Relaxed structures: Pm-3m TmTl(111) on Pnnm InS(010)

3 cells of TmTl(111) on 4 of InS(010), with [11-2] along [100]; the film is strained by +0.6% and −1.2% in the plane and +0.5% along its normal. The learned potential PET-MAD placed the film on the substrate, for up to three pairs of terminations. DFT then relaxed up to 6 Å on each side of the interface, with the rest of the substrate held and the rest of the film rigid, and the same atoms of each slab alone.

The interface (40 In, 40 S, 18 Tl and 18 Tm atoms), relaxed in r2SCAN+rVV10:
116
Lattice="0 8.9754 0 -7.9088 -4.4877 0 0 0 53.76" pbc="T T F"
S -5.947 -2.648 6.976
S -5.947 1.839 6.976
S -1.993 1.839 6.976
S -1.993 6.327 6.976
In -3.974 0.786 7.96
In -0.019 0.785 7.96
In -3.974 5.273 7.96
In -0.019 5.273 7.96
In -7.908 -0.563 10.387
In -3.953 -0.563 10.387
In -7.908 3.924 10.387
In -3.953 3.924 10.387
S -5.932 -2.159 10.723
S -5.932 2.329 10.723
S -1.977 2.329 10.723
S -1.977 6.816 10.723
S -3.954 0.085 12.82
S 0 0.085 12.82
S -3.954 4.572 12.82
S 0 4.572 12.82
In -5.932 -2.804 13.18
In -5.932 1.684 13.18
In -1.977 1.684 13.18
In -1.977 6.171 13.18
In -5.932 -1.684 15.73
In -5.932 2.804 15.73
In -1.977 2.804 15.73
In -1.977 7.292 15.73
S -3.954 -0.085 16.091
S -3.954 4.403 16.091
S 0 4.403 16.091
S 0 8.891 16.091
S -5.932 -2.328 18.169
S -5.932 2.159 18.169
S -1.977 2.159 18.169
S -1.977 6.647 18.169
In -3.954 0.56 18.53
In 0 0.56 18.53
In -3.954 5.048 18.53
In 0 5.048 18.53
In -3.954 -0.56 21.08
In -3.954 3.928 21.08
In 0 3.928 21.08
In 0 8.415 21.08
S -5.932 -2.159 21.441
S -5.932 2.328 21.441
S -1.977 2.328 21.441
S -1.977 6.816 21.441
S -3.954 0.085 23.52
S 0 0.085 23.52
S -3.954 4.572 23.52
S 0 4.572 23.52
In -5.932 -2.804 23.88
In -5.932 1.684 23.88
In -1.977 1.684 23.88
In -1.977 6.171 23.88
In -5.932 -1.684 26.43
In -5.932 2.804 26.43
In -1.977 2.804 26.43
In -1.977 7.292 26.43
S -3.954 -0.085 26.791
S -3.954 4.403 26.791
S 0 4.403 26.791
S 0 8.891 26.791
S -5.893 -2.304 28.868
S -5.948 2.174 28.926
S -2.017 2.174 28.868
S -1.974 6.667 28.926
In -7.906 -3.894 29.196
In -3.968 0.5 29.214
In -3.949 4.986 29.215
In -0.007 4.979 29.285
In -4.52 0.106 31.988
In -0.033 0.243 31.997
In -3.45 4.596 31.99
S -6.104 -2.114 32.207
S -1.866 2.376 32.211
In -0.027 4.302 32.194
S -2.718 -1.195 34.108
S -5.352 3.264 34.134
Tm -0.076 6.85 34.098
Tm -3.03 1.631 34.32
Tm -4.958 6.058 34.311
Tl -5.564 0.183 35.597
Tl -0.041 0.47 35.78
Tl -2.452 4.674 35.75
Tm -2.601 -1.19 36.72
Tm -5.307 3.268 36.749
Tm -7.907 -1.232 36.754
Tl -5.244 -2.664 37.709
Tl -7.898 1.767 37.679
Tl -2.632 1.804 37.712
Tm -5.244 0.292 38.905
Tm -7.874 -4.188 38.984
Tm -2.597 4.787 38.958
Tl -7.875 -1.188 39.943
Tl -2.603 -1.188 39.943
Tl -5.239 3.299 39.943
Tm -5.239 -2.684 41.018
Tm -7.875 1.803 41.018
Tm -2.603 1.803 41.018
Tl -7.875 -4.165 42.164
Tl -5.239 0.323 42.164
Tl -2.602 4.81 42.164
Tm -7.878 -1.162 43.225
Tm -2.605 -1.162 43.225
Tm -5.242 3.326 43.225
Tl -5.242 -2.652 44.593
Tl -7.879 1.835 44.593
Tl -2.606 1.835 44.593
Tm -7.875 -4.136 45.501
Tm -5.239 0.352 45.501
Tm -2.603 4.84 45.501
Tl -7.875 -1.129 46.457
Tl -2.602 -1.129 46.457
Tl -5.238 3.358 46.457

The strained slab of Pm-3m TmTl(111) alone (18 Tl and 18 Tm atoms), relaxed in r2SCAN+rVV10:
36
Lattice="0 8.9754 0 -7.9088 -4.4877 0 0 0 25.6" pbc="T T F"
Tm -5.251 -2.731 7.068
Tm -7.887 1.757 7.068
Tm -2.615 1.757 7.068
Tl -7.895 -4.206 7.486
Tl -5.259 0.282 7.486
Tl -2.623 4.77 7.487
Tm -7.901 -1.225 8.862
Tm -2.629 -1.225 8.862
Tm -5.266 3.263 8.862
Tl -5.296 -2.694 10.1
Tl -2.66 1.794 10.1
Tl -0.023 6.281 10.1
Tm -5.293 0.307 11.111
Tm -0.021 0.307 11.111
Tm -2.657 4.794 11.111
Tl -2.688 -1.148 12.209
Tl -5.325 3.339 12.209
Tl -0.052 3.339 12.209
Tm -5.325 -2.644 13.285
Tm -2.688 1.843 13.285
Tm -0.052 6.331 13.285
Tl -5.324 0.363 14.431
Tl -0.052 0.363 14.431
Tl -2.688 4.85 14.431
Tm -2.691 -1.122 15.492
Tm -5.327 3.366 15.492
Tm -0.055 3.366 15.492
Tl -5.328 -2.612 16.86
Tl -2.692 1.875 16.86
Tl -0.055 6.363 16.86
Tm -5.325 0.392 17.768
Tm -0.052 0.392 17.768
Tm -2.688 4.88 17.768
Tl -2.688 -1.089 18.724
Tl -5.324 3.398 18.724
Tl -0.052 3.398 18.724

The interface (40 In, 40 S, 18 Tl and 18 Tm atoms), relaxed in r2SCAN+rVV10:
116
Lattice="0 8.9754 0 -7.9088 -4.4877 0 0 0 53.76" pbc="T T F"
S -5.947 -2.648 7.293
S -5.947 1.839 7.293
S -1.993 1.839 7.293
S -1.993 6.327 7.293
In -3.974 0.786 8.277
In -0.019 0.785 8.277
In -3.974 5.273 8.277
In -0.019 5.273 8.277
In -7.908 -0.563 10.704
In -3.953 -0.563 10.704
In -7.908 3.924 10.704
In -3.953 3.924 10.704
S -5.932 -2.159 11.04
S -5.932 2.329 11.04
S -1.977 2.329 11.04
S -1.977 6.816 11.04
S -3.954 0.085 13.136
S 0 0.085 13.136
S -3.954 4.572 13.136
S 0 4.572 13.136
In -5.932 -2.804 13.497
In -5.932 1.684 13.497
In -1.977 1.684 13.497
In -1.977 6.171 13.497
In -5.932 -1.684 16.047
In -5.932 2.804 16.047
In -1.977 2.804 16.047
In -1.977 7.292 16.047
S -3.954 -0.085 16.408
S -3.954 4.403 16.408
S 0 4.403 16.408
S 0 8.891 16.408
S -5.932 -2.328 18.486
S -5.932 2.159 18.486
S -1.977 2.159 18.486
S -1.977 6.647 18.486
In -3.954 0.56 18.847
In 0 0.56 18.847
In -3.954 5.048 18.847
In 0 5.048 18.847
In -3.954 -0.56 21.397
In -3.954 3.928 21.397
In 0 3.928 21.397
In 0 8.415 21.397
S -5.932 -2.159 21.758
S -5.932 2.328 21.758
S -1.977 2.328 21.758
S -1.977 6.816 21.758
S -3.954 0.085 23.836
S 0 0.085 23.836
S -3.954 4.572 23.836
S 0 4.572 23.836
In -5.932 -2.804 24.197
In -5.932 1.684 24.197
In -1.977 1.684 24.197
In -1.977 6.171 24.197
In -5.932 -1.684 26.747
In -5.932 2.804 26.747
In -1.977 2.804 26.747
In -1.977 7.292 26.747
S -3.954 -0.085 27.108
S -3.954 4.403 27.108
S 0 4.403 27.108
S 0 8.891 27.108
S -5.895 -2.297 29.205
S -5.974 2.182 29.184
S -2 2.208 29.192
S -1.96 6.636 29.237
In -3.991 0.595 29.485
In -0.004 0.636 29.467
In -7.901 0.474 29.61
In -3.929 4.99 29.578
In -7.821 -4.399 32.152
In -4.131 0.287 32.235
In -4.03 4.272 32.342
In -7.772 -0.364 32.42
S -6.105 2.605 32.601
S -2.006 2.15 32.658
S -5.866 -2.339 32.816
S -2.062 7.482 33.158
Tm -7.835 2.151 34.529
Tl -2.017 4.155 34.742
Tm -3.99 6.549 34.687
Tm -2.119 0.739 34.816
Tl -6.872 -3.864 34.938
Tl -5.296 0.417 34.912
Tl -4.606 3.063 36.493
Tl -7.305 -1.394 36.702
Tl -1.891 7.459 36.954
Tm -4.644 0.059 37.766
Tm -2.039 4.435 37.759
Tm -7.168 4.478 37.783
Tl -1.972 1.495 38.826
Tl -7.27 1.515 38.892
Tl -4.627 6 38.871
Tm -7.271 -1.506 39.974
Tm -4.635 2.982 39.974
Tm -1.999 7.47 39.974
Tl -4.635 -0.01 41.05
Tl -7.271 4.478 41.05
Tl -1.999 4.478 41.05
Tm -7.272 1.469 42.202
Tm -2 1.469 42.202
Tm -4.636 5.957 42.202
Tl -7.27 -1.536 43.228
Tl -4.634 2.952 43.228
Tl -1.997 7.44 43.228
Tm -4.634 -0.053 44.426
Tm -7.27 4.434 44.426
Tm -1.998 4.434 44.426
Tl -7.268 1.442 45.82
Tl -1.996 1.442 45.82
Tl -4.632 5.93 45.82
Tm -7.269 -1.565 46.36
Tm -4.632 2.923 46.36
Tm -1.996 7.41 46.36

The strained slab of Pm-3m TmTl(111) alone (18 Tl and 18 Tm atoms), relaxed in r2SCAN+rVV10:
36
Lattice="0 8.9754 0 -7.9088 -4.4877 0 0 0 25.6" pbc="T T F"
Tl -4.701 0.096 7.049
Tl -2.04 4.543 7.046
Tl -7.286 4.583 7.044
Tm -2.032 1.514 8.102
Tm -7.325 1.571 8.104
Tm -4.637 6.066 8.096
Tl -7.303 -1.452 8.877
Tl -4.659 3.045 8.874
Tl -2.023 7.516 9.013
Tm -4.685 0.052 10.242
Tm -7.286 4.54 10.24
Tm -2.033 4.506 10.244
Tl -7.29 1.527 11.3
Tl -2.021 1.527 11.3
Tl -4.658 6.015 11.296
Tm -7.285 -1.486 12.337
Tm -4.649 3.002 12.337
Tm -2.013 7.49 12.337
Tl -4.649 0.01 13.413
Tl -7.285 4.498 13.413
Tl -2.013 4.498 13.413
Tm -7.287 1.489 14.565
Tm -2.014 1.489 14.565
Tm -4.65 5.977 14.565
Tl -7.284 -1.515 15.59
Tl -4.648 2.972 15.59
Tl -2.011 7.46 15.59
Tm -4.648 -0.033 16.789
Tm -7.284 4.455 16.789
Tm -2.012 4.455 16.789
Tl -7.282 1.463 18.183
Tl -2.01 1.463 18.183
Tl -4.646 5.95 18.183
Tm -7.283 -1.545 18.723
Tm -4.646 2.943 18.723
Tm -2.01 7.431 18.723
